Relaxed structures from a DFT study of SiH3(NEt2) adsorbed on amorphous Al2O3 with 7.2 OH per nm²

They can include metastable forms and reference structures, such as a clean host or a free molecule. Learned potentials proposed many of the starting structures, and made any amorphous part.

A slab (Al36C4H27NO61Si), relaxed in r2SCAN+rVV10 with the first 52 atoms held:
130
Lattice="10.3634 0 0 -0.0736 10.699 0 0 0 33" pbc="T T F"
H 0.559 4.656 5
H 9.607 0.713 5.199
H 5.632 10.403 5.731
O 0.467 5.129 5.829
O 9.748 10.666 5.761
H 9.216 6.821 6.071
O 5.081 10.394 6.52
H 5.85 3.325 6.611
H 1.074 0.032 6.696
O 8.667 6.339 6.703
O 9.895 2.857 6.856
O 7.309 9.059 6.923
O 7.394 1.112 7.008
O 5.21 2.731 7.013
O 2.407 3.369 7.13
Al 9.449 4.684 7.081
Al 1.776 5.05 7.104
O 2.843 6.349 7.106
Al 8.641 10.293 7.097
O 1.708 0.529 7.281
Al 1.059 2.227 7.485
Al 5.694 1.061 7.626
O 7.882 4.029 7.639
O 9.609 8.793 7.656
Al 5.698 9.097 7.78
Al 8.473 2.212 7.85
Al 8.071 7.673 7.858
O 3.776 9.044 8.201
Al 3.864 3.176 8.336
O 0.419 4.942 8.326
O 9.387 0.712 8.424
Al 3.141 7.388 8.432
O 4.031 1.361 8.509
O 6.329 7.542 8.528
Al 2.936 10.63 8.5
O 5.972 10.427 8.972
Al 6.879 4.149 9.114
O 0.801 2.328 9.245
O 5.134 4.168 9.174
Al 10.305 8.272 9.16
O 1.593 7.613 9.329
O 9.011 7.104 9.36
O 7.605 2.534 9.503
O 2.728 4.054 9.619
Al 0.226 0.58 9.739
O 4.096 6.629 9.674
Al 0.954 4.024 9.782
O 1.936 10.629 9.955
O 7.274 5.504 10.122
Al 5.875 6.843 10.183
O 9.971 9.604 10.252
Al 4.009 4.947 10.604
Al 5.902 10.126 10.647
Al 8.887 5.938 10.713
O 10.035 4.534 10.945
Al 8.036 1.826 11.086
Al 1.992 7.266 11.076
O 9.755 1.327 11.212
O 6.37 8.444 11.206
O 4.397 10.538 11.503
O 6.891 0.578 11.581
O 2.47 5.643 11.559
O 5.239 5.967 11.616
O 0.271 7.426 11.652
Al 2.56 10.395 11.683
O 4.534 3.557 11.759
Al 10.099 9.125 11.899
O 2.749 8.531 12.05
O 7.702 3.138 12.211
O 2.312 1.435 12.329
O 8.596 5.95 12.515
O 0.894 10.222 12.525
Al 0.415 1.203 12.705
Al 3.505 2.594 12.833
Al 6.041 3.341 12.765
Al 9.541 4.361 12.811
Al 7.062 8.453 12.889
Al 5.352 0.227 13.045
O 8.808 8.647 12.962
Al 2.239 5.341 13.297
Al 5.135 6.13 13.313
O 0.244 2.914 13.36
Al 9.936 7 13.409
O 5.095 1.912 13.499
O 0.518 5.473 13.524
H 1.172 3.267 13.653
O 2.623 3.734 13.801
O 6.617 9.966 13.785
O 9.437 0.886 13.922
O 6.008 4.69 13.921
O 3.483 6.552 13.851
O 6.46 7.138 13.881
Al 2.85 8.317 13.915
O 3.882 9.986 13.91
O 0.99 8.017 14.14
O 8.628 4.138 14.429
Al 7.56 5.618 14.493
Al 8.068 10.617 14.608
Al 9.196 2.488 14.847
O 8.914 6.816 14.93
H 3.89 10.064 14.879
H 0.807 8.346 15.027
O 7.648 1.52 15.345
H 8.696 7.689 15.318
O 3.047 8.563 15.682
H 6.86 1.812 15.806
O 8.535 9.432 15.803
H 5.611 3.15 16.015
H 4.245 5.215 15.962
O 10.12 2.446 16.305
H 5.785 7.298 16.271
H 2.936 7.804 16.254
H 0.509 3.028 16.407
N 6.865 5.503 16.495
H 9.093 9.756 16.513
Si 5.373 4.492 16.575
H 9.759 5.517 16.672
H 7.425 7.52 16.809
H 8.024 3.819 17.021
C 6.539 6.906 16.956
C 7.85 4.821 17.418
C 9.193 5.5 17.6
H 5.076 4.284 18.016
H 9.093 6.524 17.966
H 9.75 4.929 18.345
H 7.372 4.699 18.395
C 6.063 7.063 18.392
H 5.129 6.537 18.591
H 5.884 8.125 18.567
H 6.805 6.729 19.118

A slab (Al36C4H27NO61Si), relaxed in r2SCAN+rVV10 with the first 52 atoms held:
130
Lattice="10.3634 0 0 -0.0736 10.699 0 0 0 33" pbc="T T F"
H 0.559 4.656 5
H 9.607 0.713 5.199
H 5.632 10.403 5.731
O 0.467 5.129 5.829
O 9.748 10.666 5.761
H 9.216 6.821 6.071
O 5.081 10.394 6.52
H 5.85 3.325 6.611
H 1.074 0.032 6.696
O 8.667 6.339 6.703
O 9.895 2.857 6.856
O 7.309 9.059 6.923
O 7.394 1.112 7.008
O 5.21 2.731 7.013
O 2.407 3.369 7.13
Al 9.449 4.684 7.081
Al 1.776 5.05 7.104
O 2.843 6.349 7.106
Al 8.641 10.293 7.097
O 1.708 0.529 7.281
Al 1.059 2.227 7.485
Al 5.694 1.061 7.626
O 7.882 4.029 7.639
O 9.609 8.793 7.656
Al 5.698 9.097 7.78
Al 8.473 2.212 7.85
Al 8.071 7.673 7.858
O 3.776 9.044 8.201
Al 3.864 3.176 8.336
O 0.419 4.942 8.326
O 9.387 0.712 8.424
Al 3.141 7.388 8.432
O 4.031 1.361 8.509
O 6.329 7.542 8.528
Al 2.936 10.63 8.5
O 5.972 10.427 8.972
Al 6.879 4.149 9.114
O 0.801 2.328 9.245
O 5.134 4.168 9.174
Al 10.305 8.272 9.16
O 1.593 7.613 9.329
O 9.011 7.104 9.36
O 7.605 2.534 9.503
O 2.728 4.054 9.619
Al 0.226 0.58 9.739
O 4.096 6.629 9.674
Al 0.954 4.024 9.782
O 1.936 10.629 9.955
O 7.274 5.504 10.122
Al 5.875 6.843 10.183
O 9.971 9.604 10.252
Al 4.009 4.947 10.604
Al 5.904 10.125 10.647
Al 8.888 5.938 10.713
O 10.034 4.533 10.943
Al 8.038 1.827 11.085
Al 1.991 7.263 11.077
O 9.755 1.322 11.22
O 6.373 8.444 11.206
O 4.398 10.537 11.502
O 6.891 0.582 11.579
O 2.472 5.643 11.561
O 5.239 5.966 11.616
O 0.271 7.426 11.651
Al 2.562 10.391 11.679
O 4.541 3.552 11.753
Al 10.1 9.123 11.899
O 2.75 8.531 12.048
O 7.71 3.138 12.213
O 2.318 1.429 12.335
O 8.594 5.951 12.513
O 0.898 10.218 12.521
Al 0.423 1.2 12.708
Al 3.509 2.595 12.83
Al 6.045 3.341 12.762
Al 9.536 4.361 12.812
Al 7.065 8.449 12.89
Al 5.355 0.226 13.042
O 8.811 8.648 12.964
Al 2.236 5.341 13.301
Al 5.135 6.128 13.314
O 0.241 2.913 13.355
Al 9.934 6.997 13.409
O 5.099 1.912 13.5
O 0.514 5.471 13.517
H 1.161 3.271 13.66
O 2.628 3.735 13.794
O 6.623 9.967 13.776
O 6.009 4.688 13.921
O 3.484 6.554 13.853
O 6.459 7.137 13.884
Al 2.849 8.315 13.912
O 3.896 9.973 13.913
O 9.483 0.872 13.968
O 0.992 8.012 14.136
O 8.628 4.139 14.436
Al 7.558 5.615 14.504
Al 8.066 10.627 14.606
Al 9.207 2.497 14.851
O 8.912 6.817 14.931
H 3.919 10.031 14.883
H 0.832 8.289 15.046
O 7.624 1.541 15.295
H 8.686 7.688 15.318
H 6.788 1.86 15.639
O 3.025 8.566 15.685
O 8.493 9.438 15.813
H 5.578 3.158 16.019
H 4.24 5.241 15.965
H 2.974 7.792 16.245
O 10.119 2.564 16.314
H 5.829 7.316 16.259
H 0.52 2.011 16.458
N 6.861 5.496 16.5
Si 5.358 4.503 16.58
H 9.016 9.739 16.557
H 9.765 5.456 16.676
H 7.455 7.495 16.849
H 7.995 3.795 17.027
C 6.551 6.901 16.964
C 7.841 4.801 17.422
C 9.194 5.459 17.599
H 5.058 4.295 18.02
H 9.109 6.484 17.967
H 9.745 4.876 18.339
H 7.36 4.688 18.399
C 6.035 7.059 18.385
H 5.076 6.566 18.549
H 5.888 8.125 18.567
H 6.74 6.691 19.131

A slab (Al36C4H27NO61Si), relaxed in r2SCAN+rVV10 with the first 52 atoms held:
130
Lattice="10.3634 0 0 -0.0736 10.699 0 0 0 33" pbc="T T F"
H 0.559 4.656 5
H 9.607 0.713 5.199
H 5.632 10.403 5.731
O 0.467 5.129 5.829
O 9.748 10.666 5.761
H 9.216 6.821 6.071
O 5.081 10.394 6.52
H 5.85 3.325 6.611
H 1.074 0.032 6.696
O 8.667 6.339 6.703
O 9.895 2.857 6.856
O 7.309 9.059 6.923
O 7.394 1.112 7.008
O 5.21 2.731 7.013
O 2.407 3.369 7.13
Al 9.449 4.684 7.081
Al 1.776 5.05 7.104
O 2.843 6.349 7.106
Al 8.641 10.293 7.097
O 1.708 0.529 7.281
Al 1.059 2.227 7.485
Al 5.694 1.061 7.626
O 7.882 4.029 7.639
O 9.609 8.793 7.656
Al 5.698 9.097 7.78
Al 8.473 2.212 7.85
Al 8.071 7.673 7.858
O 3.776 9.044 8.201
Al 3.864 3.176 8.336
O 0.419 4.942 8.326
O 9.387 0.712 8.424
Al 3.141 7.388 8.432
O 4.031 1.361 8.509
O 6.329 7.542 8.528
Al 2.936 10.63 8.5
O 5.972 10.427 8.972
Al 6.879 4.149 9.114
O 0.801 2.328 9.245
O 5.134 4.168 9.174
Al 10.305 8.272 9.16
O 1.593 7.613 9.329
O 9.011 7.104 9.36
O 7.605 2.534 9.503
O 2.728 4.054 9.619
Al 0.226 0.58 9.739
O 4.096 6.629 9.674
Al 0.954 4.024 9.782
O 1.936 10.629 9.955
O 7.274 5.504 10.122
Al 5.875 6.843 10.183
O 9.971 9.604 10.252
Al 4.009 4.947 10.604
Al 5.901 10.125 10.646
Al 8.887 5.94 10.716
O 10.035 4.536 10.946
Al 8.036 1.824 11.085
Al 1.992 7.264 11.077
O 9.756 1.327 11.211
O 6.375 8.446 11.202
O 4.399 10.537 11.505
O 6.892 0.575 11.582
O 2.472 5.643 11.561
O 5.237 5.967 11.614
O 0.27 7.423 11.653
Al 2.562 10.394 11.682
O 4.533 3.556 11.758
Al 10.103 9.122 11.899
O 2.75 8.53 12.052
O 7.699 3.137 12.203
O 2.316 1.433 12.33
O 8.596 5.95 12.522
O 0.896 10.222 12.524
Al 0.418 1.204 12.704
Al 3.509 2.592 12.834
Al 6.042 3.342 12.763
Al 9.546 4.359 12.811
Al 7.068 8.461 12.883
Al 5.362 0.229 13.044
O 8.815 8.648 12.97
Al 2.244 5.34 13.299
Al 5.136 6.131 13.311
O 0.249 2.915 13.357
Al 9.942 6.997 13.419
O 5.099 1.913 13.5
O 0.523 5.472 13.521
H 1.178 3.268 13.649
O 2.624 3.731 13.801
O 6.629 9.97 13.788
O 9.447 0.888 13.924
O 6.011 4.693 13.913
O 3.486 6.551 13.856
O 6.467 7.141 13.861
Al 2.854 8.318 13.918
O 3.895 9.98 13.911
O 0.993 8.02 14.143
O 8.617 4.131 14.416
Al 7.558 5.631 14.461
Al 8.086 10.61 14.611
Al 9.2 2.49 14.854
O 8.931 6.796 14.947
H 3.901 10.065 14.879
H 0.79 8.389 15.01
H 8.717 7.668 15.34
O 7.678 1.502 15.374
O 3.054 8.569 15.684
O 8.561 9.419 15.799
H 6.901 1.794 15.852
H 4.319 5.069 15.969
H 5.812 3.125 16.122
H 5.486 7.185 16.214
O 10.134 2.493 16.306
H 0.579 3.004 16.345
H 2.872 7.829 16.263
N 6.864 5.598 16.482
H 7.121 7.698 16.537
H 9.065 9.749 16.546
Si 5.48 4.463 16.641
H 8.798 4.745 16.634
C 6.359 6.979 16.838
C 8.096 5.248 17.297
H 8.556 6.197 17.575
H 5.125 4.282 18.069
H 7.519 3.383 18.253
C 6.009 7.211 18.299
H 5.65 8.237 18.401
C 7.893 4.374 18.521
H 5.22 6.548 18.657
H 8.868 4.215 18.985
H 6.874 7.097 18.953
H 7.221 4.809 19.261

A slab (Al36C4H27NO61Si), relaxed in r2SCAN+rVV10 with the first 52 atoms held:
130
Lattice="10.3634 0 0 -0.0736 10.699 0 0 0 33" pbc="T T F"
H 0.559 4.656 5
H 9.607 0.713 5.199
H 5.632 10.403 5.731
O 0.467 5.129 5.829
O 9.748 10.666 5.761
H 9.216 6.821 6.071
O 5.081 10.394 6.52
H 5.85 3.325 6.611
H 1.074 0.032 6.696
O 8.667 6.339 6.703
O 9.895 2.857 6.856
O 7.309 9.059 6.923
O 7.394 1.112 7.008
O 5.21 2.731 7.013
O 2.407 3.369 7.13
Al 9.449 4.684 7.081
Al 1.776 5.05 7.104
O 2.843 6.349 7.106
Al 8.641 10.293 7.097
O 1.708 0.529 7.281
Al 1.059 2.227 7.485
Al 5.694 1.061 7.626
O 7.882 4.029 7.639
O 9.609 8.793 7.656
Al 5.698 9.097 7.78
Al 8.473 2.212 7.85
Al 8.071 7.673 7.858
O 3.776 9.044 8.201
Al 3.864 3.176 8.336
O 0.419 4.942 8.326
O 9.387 0.712 8.424
Al 3.141 7.388 8.432
O 4.031 1.361 8.509
O 6.329 7.542 8.528
Al 2.936 10.63 8.5
O 5.972 10.427 8.972
Al 6.879 4.149 9.114
O 0.801 2.328 9.245
O 5.134 4.168 9.174
Al 10.305 8.272 9.16
O 1.593 7.613 9.329
O 9.011 7.104 9.36
O 7.605 2.534 9.503
O 2.728 4.054 9.619
Al 0.226 0.58 9.739
O 4.096 6.629 9.674
Al 0.954 4.024 9.782
O 1.936 10.629 9.955
O 7.274 5.504 10.122
Al 5.875 6.843 10.183
O 9.971 9.604 10.252
Al 4.009 4.947 10.604
Al 5.886 10.119 10.641
Al 8.893 5.935 10.7
O 10.054 4.548 10.951
Al 8.016 1.815 11.086
Al 1.988 7.265 11.084
O 9.742 1.323 11.215
O 6.373 8.447 11.193
O 4.386 10.526 11.501
O 6.888 0.553 11.573
O 2.478 5.648 11.572
O 5.233 5.972 11.621
O 0.266 7.416 11.659
Al 2.549 10.394 11.687
O 4.515 3.567 11.76
Al 10.094 9.118 11.897
O 2.73 8.532 12.068
O 7.637 3.124 12.177
O 2.31 1.421 12.33
O 8.61 5.924 12.511
O 0.875 10.222 12.535
Al 0.392 1.201 12.721
Al 3.494 2.588 12.822
Al 6.013 3.331 12.772
Al 9.67 4.356 12.807
Al 7.065 8.505 12.875
Al 5.345 0.228 13.041
O 8.815 8.605 12.958
O 0.308 2.918 13.317
Al 2.268 5.349 13.315
Al 5.123 6.143 13.323
O 5.073 1.908 13.478
O 0.547 5.509 13.537
Al 9.953 7.034 13.459
H 1.23 3.244 13.655
O 2.649 3.741 13.81
O 6.486 7.143 13.808
O 6.622 9.991 13.781
O 6.039 4.712 13.912
O 3.488 6.568 13.886
Al 2.84 8.335 13.938
O 3.897 9.974 13.917
O 9.411 0.922 13.952
Al 7.636 5.627 14.092
O 0.973 8.043 14.175
O 8.65 4.137 14.339
Al 8.02 10.68 14.673
Al 9.116 2.505 14.883
O 8.849 6.735 14.947
H 3.929 10.033 14.889
H 0.803 8.41 15.05
H 8.561 7.583 15.344
O 7.575 1.575 15.357
O 2.994 8.614 15.699
H 4.775 3.385 15.809
O 8.467 9.422 15.791
H 4.092 1.79 15.951
H 6.877 1.82 16.029
O 10.104 2.541 16.294
H 2.975 7.864 16.292
C 4.469 2.632 16.539
H 0.105 3.379 16.574
H 7.413 4.203 16.627
H 8.911 9.674 16.603
H 5.199 10.344 16.716
H 2.503 3.426 16.771
H 5.846 4.949 16.996
N 5.669 2.155 17.263
C 3.35 3.177 17.412
C 6.703 4.428 17.426
Si 5.582 0.522 17.872
H 3.651 4.082 17.945
H 3.011 2.443 18.145
H 7.192 5.107 18.126
C 6.291 3.155 18.15
H 6.915 0.199 18.435
H 7.18 2.692 18.586
H 4.553 0.311 18.927
H 5.621 3.409 18.983
